Crystal record: Na2Zn3Te4 (P-43m)

The formula and the starting structure were drawn at random, so another structure may well be more stable.

Structure relaxed by PBEsol in the program VASP. Also run on that structure: the hybrid HSE06 (VASP). Relaxed separately: the machine-learned potential SevenNet-0 and rSCAN (GPAW).

Computing times, on virtual CPUs of a shared server
Method | k-points | One run
PBEsol (VASP) | 4×4×4 | not given
rSCAN (GPAW) | 4×4×4 | 11 min on 4 CPUs
HSE06 (VASP) | 2×2×2 | not given
SevenNet-0 | n/a | under 1 s on 1 CPU
One run is the wall time to compute the 9-atom cell from scratch, at fixed geometry with those k-points, plus any analysis of its bands, orbitals and charges, which differs between methods.

Spin-orbit coupling is left out of the properties listed below, though the crystal holds Te.

The crystal is cubic (P-43m). Its primitive cell in fractional coordinates:
a, b, c = 6.437, 6.437, 6.437 Å; α, β, γ = 90°, 90°, 90°
Na 0.5 0.5 0.5
Na 0 0 0
Zn 0 0.5 0
Zn 0.5 0 0
Zn 0 0 0.5
Te 0.7531 0.7531 0.7531
Te 0.2469 0.2469 0.7531
Te 0.2469 0.7531 0.2469
Te 0.7531 0.2469 0.2469

At 0 K, PBEsol finds no imaginary vibration at the zone centre.

Property | PBEsol | HSE06 | SevenNet-0 | rSCAN
Band gap (eV) | 0.92 | 1.86 | n/a | 1.38
Formation energy (eV/atom) | −0.400 | n/a | −0.539 | −0.573
Volume per atom (Å³) | 29.64 | n/a | 30.77 | 30.04
Bulk modulus (GPa) | 33 | n/a | 38 | n/a
Harmonic-mean electron mass (m_e) | 0.094 | n/a | n/a | 0.126
Harmonic-mean hole mass (m_e) | 0.24 | n/a | n/a | 0.31
Shear modulus (GPa) | 7 | n/a | 10 | n/a

In PBEsol the gap is direct; the valence edge is mainly Te p; the conduction edge is mainly Zn s and Te s.